Relaxed structures from a DFT study of an O vacancy near the interface of amorphous ZrO2 on amorphous SiO2

They can include metastable forms and reference structures, such as a clean host or a free molecule. Learned potentials proposed many of the starting structures, and made any amorphous part.

A reaction's end (HO149Si35Zr40, charge +1), relaxed in r2SCAN:
225
Lattice="11 0 0 0 11 0 0 0 24.5741" pbc="T T T"
O 7.048 3.674 0.133
Si 8.023 2.362 0.227
Zr 8.049 7.366 0.153
Zr 3.301 10.779 0.209
O 1.241 3.268 0.573
O 0.794 8.701 0.617
O 7.042 1.243 0.946
Zr 4.344 7.602 0.87
O 9.332 2.767 1.132
Zr 10.607 4.615 1.164
O 1.607 0.303 1.291
O 6.256 8.04 1.28
Zr 10.791 10.4 1.403
O 8.729 5.808 1.479
O 9.008 8.708 1.486
Zr 7.233 10.074 1.53
O 3.96 0.899 1.891
O 3.419 9.274 1.886
O 8.999 0.126 2.105
Zr 2.217 2.122 2.133
O 0.632 5.868 2.328
O 3.417 6.699 2.448
O 4.151 3.378 2.529
Zr 5.665 1.965 2.688
O 7.377 3.028 3.007
O 5.822 10.815 2.971
O 0.165 1.399 3.058
O 0.198 9.166 3.074
Zr 9.248 1.888 3.22
Zr 7.874 5.008 3.181
Zr 1.619 7.646 3.213
O 9.79 4.126 3.287
O 7.511 9.178 3.432
O 1.531 3.485 3.472
Zr 9.319 8.357 3.533
Zr 3.708 10.453 3.522
O 5.945 5.543 3.627
Zr 3.971 5.098 3.655
O 2.559 1.026 4.008
Zr 0.358 4.963 4.398
O 8.323 6.674 4.367
O 8.222 0.603 4.539
O 10.898 7.103 4.484
O 2.779 8.739 4.476
O 2.174 5.981 4.623
O 5.463 1.708 4.667
Zr 6.658 10.193 4.977
Zr 1.115 1.93 5.142
O 9.985 2.345 5.319
O 4.643 10.268 5.303
O 3.917 3.915 5.362
O 7.536 4.425 5.485
O 9.296 9.113 5.519
O 4.44 6.356 5.582
O 6.13 8.246 5.579
Zr 6.495 6.271 5.715
O 1.288 3.853 5.91
O 0.306 0.165 6.073
O 10.164 5.244 6.142
Zr 4.075 8.446 6.2
Zr 9.222 0.362 6.29
Zr 4.511 2.217 6.343
Zr 9.86 7.266 6.324
Zr 8.92 3.651 6.642
Zr 2.785 5.207 6.588
O 2.498 1.659 6.707
O 7.283 10.671 6.885
O 8.037 6.78 7.103
O 0.496 7.997 7.25
O 8.339 1.858 7.297
O 2.733 9.716 7.341
O 3.214 7.016 7.577
O 4.798 0.648 7.715
O 5.931 2.923 7.673
Zr 0.788 9.977 7.652
O 3.468 3.741 7.977
O 5.039 8.866 8.017
O 1.297 5.408 8.112
O 5.809 5.81 8.113
O 0.085 2.882 8.268
O 9.887 10.657 8.26
Zr 6.7 1.068 8.403
Zr 2.008 2.406 8.559
O 8.755 4.231 8.643
Zr 7.786 6.12 9.018
Zr 1.701 7.28 8.962
O 1.78 0.297 9.118
Zr 3.895 10.381 9.06
Zr 10.836 4.585 9.341
O 9.817 6.5 9.28
Zr 4.846 7.369 9.333
Zr 5.052 4.039 9.362
O 3.129 8.494 9.749
O 0.464 8.854 9.671
O 8.34 1.418 9.801
O 6.074 10.54 9.848
O 6.881 7.684 9.854
H 1.329 0.319 10.007
O 3.675 5.796 10.006
O 6.01 2.353 10.195
Zr 9.555 10.916 10.227
O 6.791 4.834 10.346
O 1.461 3.534 10.443
O 1.015 6.181 10.641
Zr 7.945 3.193 10.734
O 8.93 9.049 10.733
O 0.072 0.818 11.02
O 9.91 3.743 11.035
Zr 10.426 7.631 11.016
Zr 6.902 9.277 11.193
O 4.065 3.694 11.267
O 5.005 8.249 11.351
O 3.76 10.589 11.355
Zr 4.288 1.696 11.526
Zr 2.592 5.05 11.638
Zr 0.304 2.584 12.001
O 9.037 6.508 12.066
O 7.912 10.904 12.057
Si 4.133 9.292 12.257
O 2.414 1.858 12.477
O 8.06 2.464 12.562
O 0.394 7.916 12.705
O 5.73 1.318 12.809
Si 7.317 1.098 13.022
O 1.004 4.266 13.148
O 7.301 8.108 13.103
O 3.42 5.923 13.216
O 3.004 8.689 13.22
O 5.411 9.707 13.271
Si 8.447 6.974 13.474
O 0.309 1.782 13.836
Si 1.869 1.396 13.965
Si 6.195 8.624 14.228
O 2.039 10.835 14.171
Si 0.104 7.6 14.258
O 9.63 4.147 14.448
O 7.708 5.841 14.351
O 9.495 7.767 14.434
O 5.311 7.338 14.528
O 7.637 0.762 14.569
Si 0.224 4.547 14.591
Si 4.29 6.056 14.562
Si 2.363 9.335 14.575
O 5.055 4.636 14.778
O 0.463 6.126 14.775
O 2.753 2.181 15.046
O 1.022 8.623 15.101
Si 8.391 4.739 15.338
O 7.04 9.337 15.396
O 3.463 9.309 15.758
Si 7.677 10.8 15.849
O 7.201 3.78 15.916
O 0.67 3.853 15.974
O 3.473 6.321 15.95
Si 5.586 3.922 16.145
O 4.895 2.481 16.434
Si 3.349 2.013 16.543
O 9.167 10.841 16.498
O 9.111 5.439 16.601
O 6.718 0.291 17.047
O 3.07 0.514 17.049
O 0.243 1.427 17.03
Si 3.365 9.953 17.248
Si 0.84 2.937 17.293
O 5.09 4.853 17.396
Si 4.228 6.241 17.395
O 2.445 2.916 17.541
O 5.339 7.401 17.599
Si 9.968 0.639 17.674
O 4.733 9.888 18.03
Si 8.917 5.722 18.175
O 2.356 9.079 18.157
Si 6.181 10.453 18.311
O 9.094 1.79 18.449
O 7.636 6.614 18.41
O 0.098 3.469 18.638
O 3.14 6.512 18.561
O 7.057 9.124 18.639
O 10.204 6.518 18.718
Si 6.465 7.613 18.747
O 10.377 10.587 18.837
O 8.656 4.339 18.962
Si 9.634 3.101 19.26
Si 2.599 7.896 19.256
O 6.085 0.402 19.588
O 1.21 7.594 19.953
Si 10.67 7.215 20.091
O 5.92 7.252 20.233
Si 9.883 10.191 20.334
O 3.615 8.394 20.433
O 9.859 8.579 20.436
O 8.414 10.76 20.672
Si 7.016 0.526 20.882
O 9.643 2.883 20.881
O 7.184 2.104 21.101
O 10.479 6.152 21.308
Si 4.725 7.565 21.285
O 10.883 10.88 21.41
O 3.99 6.234 21.849
Si 8.36 2.874 21.882
O 6.253 10.899 22.155
O 7.814 4.343 22.277
O 5.393 8.436 22.507
O 0.944 1.868 22.838
O 1.018 7.508 22.849
Si 0.378 0.332 22.87
O 2.583 4.1 22.949
O 5.199 4.195 22.925
Si 10.663 6.567 22.863
Si 3.87 5.127 23.047
Si 6.126 9.709 23.211
O 1.666 10.279 23.199
O 8.583 2.068 23.291
O 9.419 7.446 23.347
Si 6.678 4.614 23.417
Si 1.974 2.795 23.708
Si 1.562 8.678 23.787
O 10.775 5.325 23.908
O 6.728 6.145 23.861
O 3.163 8.63 24.047
O 7.506 9.354 23.989
O 10.388 0.027 24.089
O 3.122 1.779 24.241
O 3.876 5.931 24.445
O 5.263 10.244 24.502

A reaction's end (HO149Si35Zr40, charge +1), relaxed in r2SCAN:
225
Lattice="11 0 0 0 11 0 0 0 24.5741" pbc="T T T"
O 7.02 3.68 0.084
Zr 8.059 7.356 0.082
Si 7.989 2.37 0.192
Zr 3.304 10.77 0.241
O 1.209 3.285 0.543
O 0.758 8.7 0.498
Zr 4.342 7.574 0.891
O 7.054 1.254 0.972
O 9.309 2.806 1.07
Zr 10.62 4.653 1.158
O 6.257 8 1.215
O 1.627 0.275 1.309
Zr 10.806 10.355 1.304
O 9.047 8.715 1.397
O 8.715 5.842 1.46
Zr 7.269 10.081 1.483
O 4.015 0.871 1.888
O 3.387 9.235 1.948
O 9.057 0.127 2.045
Zr 2.282 2.154 2.067
O 0.61 5.957 2.325
O 4.211 3.346 2.538
O 3.46 6.665 2.494
Zr 5.701 1.949 2.784
O 0.235 1.599 2.962
O 7.408 3.025 3.032
O 0.23 9.143 2.99
O 5.865 10.786 2.999
Zr 9.274 1.92 3.121
O 9.824 4.154 3.24
Zr 7.872 5.034 3.174
Zr 1.705 7.697 3.248
O 7.532 9.073 3.305
O 1.681 3.609 3.417
Zr 9.371 8.276 3.429
Zr 3.76 10.456 3.55
Zr 3.949 5.039 3.714
O 5.949 5.446 3.707
O 2.63 1.065 3.978
O 8.397 6.628 4.329
O 8.198 0.596 4.422
Zr 0.354 5.073 4.367
O 10.973 7.198 4.522
O 2.788 8.777 4.562
O 2.195 6.02 4.666
O 5.396 1.711 4.758
Zr 6.764 10.024 4.897
Zr 1.141 2.058 4.971
O 10.001 2.34 5.234
O 4.76 10.15 5.285
O 3.824 3.839 5.421
O 9.2 9.127 5.372
O 0.317 0.149 5.516
O 7.603 4.381 5.563
O 4.45 6.264 5.638
O 6.21 8.118 5.571
O 1.214 3.898 5.866
Zr 6.536 6.144 5.856
Zr 9.295 0.365 6.088
O 10.151 5.344 6.069
Zr 4.189 8.329 6.215
Zr 9.896 7.386 6.333
Zr 4.406 2.161 6.436
Zr 9.082 3.653 6.631
O 2.299 1.488 6.726
Zr 2.742 5.183 6.651
O 7.415 10.553 6.819
O 8.116 6.79 7.148
O 8.364 1.835 7.174
O 0.4 8.408 7.23
Zr 1.202 10.516 7.177
O 2.814 9.445 7.391
O 4.772 0.513 7.669
O 3.291 6.943 7.674
O 5.843 2.764 7.828
O 1.14 5.718 7.938
O 10.303 10.867 7.935
O 3.333 3.655 8.037
O 5.883 5.821 8.036
O 5.11 8.796 8.049
Zr 6.798 0.874 8.199
O 0.202 3.052 8.246
O 8.877 4.216 8.61
Zr 1.611 7.61 8.741
Zr 1.945 2.286 8.856
O 2.006 0.293 9.004
Zr 7.759 6.014 9.037
Zr 3.938 10.317 9.111
Zr 10.926 4.733 9.338
O 9.792 6.568 9.329
Zr 4.852 7.312 9.376
Zr 4.907 3.837 9.527
O 8.388 1.094 9.686
O 3.136 8.474 9.799
O 6.078 10.571 9.765
O 6.883 7.567 9.925
O 0.384 9.043 9.877
Zr 10.121 10.759 9.918
O 3.841 5.667 10.082
O 6.816 4.499 10.21
H 6.063 1.098 10.453
O 6.032 2.092 10.524
O 1.445 3.678 10.542
O 1.103 6.339 10.47
Zr 8.112 2.946 10.565
O 9.021 9.266 10.819
O 0.033 1.175 10.864
O 9.864 3.902 11.027
Zr 10.412 7.617 11.043
Zr 7.01 9.343 11.139
O 5.041 8.413 11.372
O 3.858 10.731 11.39
O 4.031 3.758 11.542
Zr 2.575 5.213 11.682
Zr 4.132 1.803 11.907
O 8.845 6.638 11.951
Zr 0.156 2.736 12.11
Si 4.125 9.395 12.3
O 7.333 10.897 12.293
O 8.174 2.348 12.466
O 2.206 1.869 12.584
O 0.427 7.46 12.737
O 7.187 8.205 13.11
O 2.831 8.823 13.074
Si 7.193 1.243 13.178
O 5.634 1.709 13.181
O 0.956 4.349 13.274
O 3.38 6.068 13.29
Si 8.31 7.024 13.403
O 5.165 9.785 13.52
O 0.11 1.873 13.93
Si 1.642 1.404 14.066
O 7.624 5.832 14.242
O 1.738 10.838 14.208
Si 0.029 7.459 14.294
O 9.427 7.74 14.342
Si 6.124 8.725 14.283
O 9.575 4.18 14.548
Si 2.207 9.348 14.491
Si 4.274 6.13 14.631
O 5.323 7.385 14.627
O 7.669 0.941 14.694
Si 0.173 4.536 14.736
O 4.985 4.673 14.791
O 0.902 8.588 15.02
O 2.647 2.105 15.098
O 0.357 6.096 15.066
Si 8.292 4.818 15.328
O 7.051 9.442 15.391
O 3.313 9.31 15.659
O 7.148 3.804 15.883
Si 7.732 10.866 15.879
O 0.614 3.783 16.088
Si 5.536 3.894 16.113
O 3.5 6.364 16.051
O 4.895 2.42 16.327
O 9.256 10.812 16.444
Si 3.365 1.96 16.546
O 8.862 5.648 16.591
O 3.162 0.474 17.104
O 0.35 1.331 17.079
O 6.864 0.304 17.168
Si 3.401 9.895 17.163
Si 0.901 2.853 17.374
O 5.019 4.724 17.422
Si 4.288 6.182 17.468
O 2.51 2.879 17.569
Si 10.039 0.553 17.662
O 5.533 7.198 17.654
O 4.872 9.71 17.717
Si 8.94 5.698 18.198
O 2.44 9.072 18.16
Si 6.218 10.337 18.276
O 9.169 1.696 18.446
O 7.117 9.038 18.646
O 10.302 6.426 18.665
O 3.247 6.529 18.655
O 0.201 3.335 18.752
O 8.752 4.225 18.813
O 7.766 6.539 18.84
O 10.387 10.467 18.809
Si 6.545 7.534 18.868
Si 9.688 3.008 19.257
Si 2.639 7.913 19.283
O 5.962 0.186 19.612
O 1.225 7.603 19.918
Si 10.701 7.162 20.046
O 5.883 7.29 20.322
Si 9.864 10.113 20.305
O 9.852 8.502 20.412
O 3.594 8.457 20.493
O 8.383 10.679 20.628
Si 6.971 0.43 20.838
O 9.61 2.825 20.875
O 7.156 2.016 20.987
O 10.523 6.107 21.276
Si 4.681 7.6 21.345
O 10.866 10.84 21.363
Si 8.293 2.797 21.823
O 3.925 6.271 21.881
O 7.749 4.272 22.187
O 6.243 10.893 22.173
O 5.353 8.443 22.58
Si 0.406 0.326 22.797
O 0.985 1.859 22.772
Si 10.69 6.575 22.819
O 1.058 7.504 22.775
O 2.563 4.106 22.939
O 5.165 4.204 22.883
Si 3.845 5.133 23.048
O 1.704 10.285 23.133
O 8.491 2.015 23.25
Si 6.111 9.717 23.238
O 9.439 7.46 23.279
Si 6.658 4.599 23.35
Si 1.952 2.802 23.693
Si 1.585 8.683 23.711
O 6.765 6.135 23.759
O 10.79 5.365 23.904
O 10.419 0.06 24.024
O 7.515 9.366 23.974
O 3.167 8.64 24.075
O 3.088 1.812 24.317
O 3.878 5.91 24.463
O 5.283 10.261 24.546

A reaction's end (HO149Si35Zr40, charge +1), relaxed in r2SCAN:
225
Lattice="11 0 0 0 11 0 0 0 24.5741" pbc="T T T"
O 7.034 3.688 0.103
Zr 8.056 7.37 0.103
Si 8.009 2.377 0.202
Zr 3.29 10.767 0.246
O 0.773 8.689 0.529
O 1.218 3.291 0.557
Zr 4.344 7.584 0.912
O 7.058 1.251 0.951
O 9.321 2.809 1.094
Zr 10.627 4.655 1.169
O 1.601 0.285 1.316
O 6.259 8.011 1.261
Zr 10.793 10.346 1.316
O 8.73 5.82 1.43
O 9.032 8.714 1.438
Zr 7.26 10.082 1.51
O 3.985 0.878 1.891
O 3.376 9.246 1.944
O 9.056 0.138 2.064
Zr 2.258 2.158 2.09
O 0.609 5.958 2.348
O 4.188 3.354 2.518
O 3.437 6.678 2.502
Zr 5.685 1.952 2.727
O 0.228 1.614 3.002
O 7.399 3.02 3.001
O 0.216 9.155 3.021
O 5.842 10.799 2.978
Zr 7.861 5.011 3.115
Zr 9.271 1.921 3.155
O 9.812 4.172 3.258
Zr 1.678 7.693 3.25
O 1.674 3.625 3.438
O 7.539 9.149 3.364
Zr 9.35 8.319 3.489
O 5.929 5.474 3.624
Zr 3.732 10.471 3.551
Zr 3.923 5.035 3.699
O 2.605 1.076 3.988
O 8.325 6.642 4.298
Zr 0.349 5.072 4.397
O 8.2 0.621 4.457
O 10.932 7.185 4.548
O 2.767 8.787 4.55
O 5.418 1.708 4.698
O 2.194 6.031 4.688
Zr 6.714 10.128 4.937
Zr 1.128 2.058 5.016
O 9.97 2.382 5.271
O 4.71 10.214 5.298
O 3.833 3.845 5.405
O 9.214 9.105 5.449
O 7.555 4.393 5.48
O 6.182 8.187 5.531
O 0.268 0.19 5.583
O 4.499 6.253 5.65
Zr 6.557 6.213 5.687
O 1.227 3.915 5.893
O 10.136 5.335 6.108
Zr 9.225 0.418 6.186
Zr 4.167 8.35 6.201
Zr 4.444 2.162 6.386
Zr 9.872 7.363 6.379
Zr 8.979 3.67 6.616
O 2.34 1.548 6.699
Zr 2.763 5.167 6.667
O 7.329 10.657 6.848
O 8.045 6.761 7.126
Zr 1.084 10.328 7.164
O 8.365 1.869 7.295
O 0.471 8.272 7.257
O 2.88 9.59 7.3
O 3.213 6.99 7.607
O 4.765 0.602 7.734
O 5.893 2.861 7.696
O 10.173 10.69 7.938
O 1.203 5.567 8.037
O 5.085 8.791 8.018
O 3.391 3.626 8.059
O 0.133 2.925 8.22
O 5.821 5.751 8.222
Zr 6.74 0.959 8.387
O 8.862 4.244 8.593
Zr 1.904 2.255 8.702
O 1.779 0.237 8.909
Zr 1.61 7.467 8.857
Zr 7.795 6.057 9.062
Zr 3.868 10.345 9.062
Zr 10.869 4.645 9.331
O 9.828 6.556 9.286
Zr 5.128 4.009 9.381
Zr 4.878 7.373 9.408
O 8.413 1.06 9.793
H 3.601 1.495 9.762
O 3.116 8.497 9.763
O 6.016 10.478 9.765
O 6.92 7.623 9.912
O 0.382 8.953 9.868
Zr 10.134 10.701 9.936
O 3.804 5.762 10.068
O 5.992 2.212 10.219
O 6.911 4.617 10.305
O 1.456 3.585 10.443
O 1.057 6.241 10.556
Zr 8.045 2.905 10.67
O 9.021 9.242 10.85
O 0.054 1.038 10.973
O 9.881 3.778 11.014
Zr 10.39 7.596 11.075
Zr 6.992 9.378 11.149
O 4.04 3.645 11.208
O 5.046 8.353 11.392
O 3.818 10.652 11.395
Zr 2.616 5.106 11.61
Zr 4.325 1.712 11.682
O 8.871 6.592 12.008
Zr 0.276 2.67 12.055
Si 4.121 9.334 12.311
O 7.383 10.89 12.349
O 2.418 1.923 12.513
O 8.052 2.396 12.558
O 0.407 7.639 12.741
O 5.599 1.665 13.144
O 7.208 8.188 13.132
O 2.885 8.7 13.131
Si 7.16 1.21 13.235
O 0.993 4.351 13.204
O 3.465 5.929 13.206
Si 8.332 7.02 13.451
O 5.186 9.76 13.502
O 0.3 1.817 13.866
Si 1.856 1.424 13.985
O 2.035 10.861 14.146
O 7.659 5.837 14.313
Si 0.045 7.543 14.303
Si 6.124 8.694 14.289
O 9.436 7.761 14.39
O 9.622 4.171 14.474
Si 2.288 9.337 14.515
Si 4.303 6.061 14.58
O 5.316 7.347 14.598
Si 0.216 4.564 14.662
O 7.586 0.939 14.763
O 5.05 4.63 14.789
O 0.412 6.133 14.969
O 0.914 8.683 15.033
O 2.749 2.191 15.067
Si 8.361 4.772 15.327
O 7.012 9.421 15.428
O 3.363 9.25 15.717
O 7.199 3.793 15.918
Si 7.683 10.847 15.932
O 0.656 3.814 16.019
O 3.467 6.296 15.966
Si 5.583 3.901 16.145
O 4.926 2.439 16.419
Si 3.378 1.988 16.545
O 9.214 10.826 16.478
O 9.043 5.517 16.585
O 3.097 0.485 17.026
O 0.302 1.378 17.059
O 6.823 0.296 17.217
Si 3.361 9.916 17.193
Si 0.882 2.894 17.325
O 5.056 4.795 17.411
Si 4.219 6.198 17.411
O 2.488 2.888 17.559
O 5.368 7.318 17.635
Si 10.008 0.599 17.672
O 4.782 9.815 17.873
Si 8.928 5.705 18.178
O 2.373 9.082 18.159
Si 6.172 10.381 18.361
O 9.144 1.751 18.454
O 7.652 6.554 18.547
O 3.132 6.503 18.572
O 0.16 3.415 18.684
O 10.227 6.498 18.701
O 7.039 9.055 18.709
Si 6.459 7.543 18.809
O 10.372 10.523 18.826
O 8.711 4.29 18.913
Si 9.678 3.062 19.261
Si 2.599 7.896 19.251
O 5.969 0.26 19.682
O 1.205 7.611 19.944
Si 10.673 7.2 20.077
O 5.887 7.19 20.284
Si 9.864 10.159 20.324
O 3.614 8.406 20.427
O 9.841 8.549 20.444
O 8.391 10.73 20.66
Si 6.99 0.493 20.894
O 9.649 2.859 20.883
O 7.185 2.079 21.027
O 10.494 6.132 21.294
Si 4.699 7.577 21.308
O 10.884 10.868 21.374
Si 8.341 2.848 21.846
O 3.936 6.277 21.901
O 7.793 4.319 22.229
O 6.276 10.959 22.236
O 5.378 8.482 22.497
Si 0.406 0.331 22.819
O 0.98 1.865 22.801
Si 10.69 6.575 22.84
O 1.057 7.503 22.791
O 5.187 4.213 22.895
O 2.581 4.107 22.958
Si 3.861 5.138 23.067
Si 6.112 9.729 23.235
O 1.699 10.281 23.159
O 8.542 2.053 23.264
O 9.449 7.464 23.319
Si 6.674 4.617 23.373
Si 1.962 2.805 23.707
Si 1.589 8.674 23.731
O 6.749 6.155 23.791
O 10.806 5.356 23.91
O 10.407 0.042 24.033
O 7.503 9.359 23.989
O 3.175 8.628 24.073
O 3.092 1.804 24.316
O 3.893 5.913 24.484
O 5.261 10.237 24.546

A reaction's end (HO149Si35Zr40, charge +1), relaxed in r2SCAN:
225
Lattice="11 0 0 0 11 0 0 0 24.5741" pbc="T T T"
O 6.998 3.655 0.08
Zr 8.022 7.352 0.098
Si 7.976 2.349 0.176
Zr 3.248 10.762 0.25
O 0.698 8.684 0.515
O 1.156 3.283 0.555
O 7.024 1.234 0.949
Zr 4.3 7.585 0.893
O 9.287 2.78 1.065
Zr 10.566 4.657 1.165
O 6.218 8.013 1.239
O 1.555 0.275 1.311
Zr 10.747 10.335 1.322
O 8.672 5.804 1.431
O 8.989 8.687 1.456
Zr 7.233 10.062 1.524
O 3.951 0.867 1.888
O 3.356 9.255 1.95
O 9.012 0.125 2.077
Zr 2.216 2.149 2.076
O 0.545 5.969 2.349
O 4.159 3.349 2.479
O 3.392 6.681 2.478
Zr 5.657 1.949 2.685
O 0.188 1.591 3.006
O 7.364 3.015 3.003
O 0.187 9.143 3.024
O 5.816 10.783 2.992
Zr 7.807 5.027 3.149
Zr 9.232 1.92 3.156
O 9.774 4.153 3.24
Zr 1.654 7.691 3.268
O 1.623 3.612 3.407
O 7.508 9.136 3.385
Zr 9.322 8.309 3.529
O 5.886 5.483 3.607
Zr 3.728 10.468 3.567
Zr 3.916 5.033 3.657
O 2.59 1.071 3.991
O 8.309 6.636 4.319
Zr 0.303 5.066 4.379
O 8.198 0.61 4.488
O 10.935 7.194 4.588
O 2.788 8.769 4.558
O 5.397 1.686 4.662
O 2.173 6.015 4.658
Zr 1.091 2.06 4.993
Zr 6.705 10.119 4.96
O 9.938 2.386 5.28
O 3.801 3.818 5.338
O 4.685 10.225 5.364
O 7.482 4.399 5.486
O 9.17 9.1 5.485
O 0.267 0.19 5.59
O 6.162 8.178 5.565
O 4.465 6.257 5.661
Zr 6.548 6.208 5.838
O 1.193 3.895 5.868
O 10.065 5.307 6.046
Zr 9.247 0.402 6.203
Zr 4.159 8.327 6.226
Zr 4.409 2.142 6.322
Zr 9.903 7.369 6.433
Zr 8.928 3.694 6.609
Zr 2.736 5.174 6.607
O 2.316 1.49 6.708
O 7.323 10.669 6.868
O 8.075 6.779 7.189
Zr 1.214 10.615 7.245
O 8.405 1.868 7.326
O 0.362 8.5 7.259
O 2.76 9.411 7.423
O 5.916 2.849 7.588
O 3.306 6.88 7.721
O 4.67 0.692 7.85
O 1.075 5.774 7.786
O 3.434 3.683 7.939
O 5.066 8.757 8.044
O 10.334 10.905 8.023
O 5.883 5.751 8.164
Zr 6.744 0.993 8.372
O 0.371 3.005 8.358
O 8.953 4.29 8.589
Zr 1.597 7.636 8.664
Zr 2.169 2.337 8.877
O 2.098 0.338 9.069
Zr 3.996 10.226 9.109
Zr 7.864 6.102 9.189
O 9.897 6.692 9.228
Zr 5.175 3.913 9.275
Zr 10.995 4.71 9.289
Zr 4.806 7.229 9.434
O 6.105 10.474 9.665
O 8.408 1.054 9.79
O 3.114 8.421 9.818
O 6.822 7.635 9.876
O 0.415 9.018 9.983
Zr 10.094 10.745 9.998
O 6.02 2.258 10.205
O 6.937 4.601 10.287
O 3.947 5.564 10.299
O 1.133 6.317 10.301
Zr 8.121 2.942 10.622
O 1.546 3.736 10.629
O 9.031 9.185 10.825
O 9.944 3.858 10.994
Zr 10.489 7.574 11.031
O 10.989 1.062 11.061
Zr 7.012 9.387 11.064
O 4.012 10.809 11.347
O 5.039 8.453 11.367
O 8.711 6.469 11.551
Zr 4.206 1.887 11.749
Zr 2.452 5.436 11.839
Zr 0.303 2.739 12.056
O 3.876 3.865 12.344
Si 4.191 9.482 12.295
O 7.381 10.872 12.325
O 2.282 1.672 12.546
O 8.144 2.384 12.495
O 0.853 6.94 12.568
O 7.221 8.112 12.986
O 2.799 9.066 12.981
O 5.66 1.745 13.064
Si 8.342 6.91 13.052
Si 7.199 1.232 13.168
H 4.345 4.068 13.179
O 1.04 4.34 13.332
O 3.431 6.309 13.387
O 9.705 7.682 13.548
O 5.232 9.733 13.551
O 0.232 2.029 13.966
Si 0.217 7.231 14.035
Si 1.711 1.401 14.064
O 7.832 5.809 14.092
Si 6.271 8.69 14.235
Si 2.167 9.396 14.443
O 1.569 10.863 14.424
O 7.629 0.977 14.709
O 9.603 4.041 14.686
Si 4.334 6.245 14.707
O 5.51 7.376 14.746
Si 0.205 4.398 14.779
O 4.956 4.718 14.786
O 0.917 8.456 14.76
O 0.22 6.01 15.046
O 2.758 2.089 15.069
Si 8.351 4.854 15.315
O 7.277 9.411 15.269
O 3.262 9.254 15.607
O 7.151 3.903 15.85
Si 7.846 10.855 15.833
Si 5.55 3.915 16.1
O 3.566 6.44 16.126
O 0.721 3.792 16.178
O 4.984 2.412 16.284
O 9.386 10.855 16.352
Si 3.46 1.92 16.52
O 8.805 5.801 16.55
O 3.291 0.427 17.064
O 0.463 1.301 17.109
Si 3.487 9.84 17.096
O 7.016 0.192 17.172
Si 1.012 2.814 17.432
O 5 4.689 17.423
O 5.007 9.623 17.502
Si 10.118 0.545 17.633
O 2.625 2.818 17.582
Si 4.3 6.153 17.551
O 5.556 7.121 17.816
Si 8.99 5.736 18.157
O 2.571 9.046 18.157
Si 6.28 10.241 18.232
O 9.243 1.687 18.405
O 8.896 4.21 18.636
O 10.341 6.484 18.628
O 3.224 6.472 18.712
O 7.145 8.955 18.712
O 0.312 3.263 18.825
O 10.396 10.437 18.781
O 7.814 6.453 18.948
Si 6.596 7.456 18.997
Si 9.752 2.997 19.224
Si 2.676 7.9 19.305
O 5.941 0.117 19.539
O 1.236 7.673 19.921
Si 10.717 7.191 20.036
Si 9.852 10.12 20.282
O 9.844 8.511 20.412
O 5.951 7.236 20.459
O 3.656 8.426 20.499
O 8.367 10.686 20.568
Si 6.931 0.387 20.786
O 9.54 2.852 20.831
O 7.098 1.975 20.961
O 10.522 6.12 21.25
Si 4.691 7.561 21.408
O 10.825 10.861 21.357
Si 8.229 2.78 21.788
O 3.888 6.247 21.905
O 6.215 10.812 22.111
O 7.669 4.249 22.162
O 5.312 8.401 22.668
Si 0.344 0.32 22.811
O 0.916 1.856 22.792
Si 10.648 6.564 22.811
O 1.007 7.506 22.781
O 5.115 4.183 22.921
O 2.511 4.098 22.956
Si 3.797 5.116 23.079
O 1.641 10.278 23.145
O 8.457 2.009 23.219
O 9.384 7.436 23.271
Si 6.08 9.71 23.254
Si 6.617 4.582 23.359
Si 1.894 2.795 23.706
Si 1.525 8.679 23.727
O 6.733 6.115 23.778
O 10.753 5.355 23.895
O 10.353 0.033 24.031
O 7.481 9.371 24
O 3.107 8.639 24.089
O 3.029 1.802 24.319
O 3.834 5.907 24.485
O 5.23 10.289 24.526
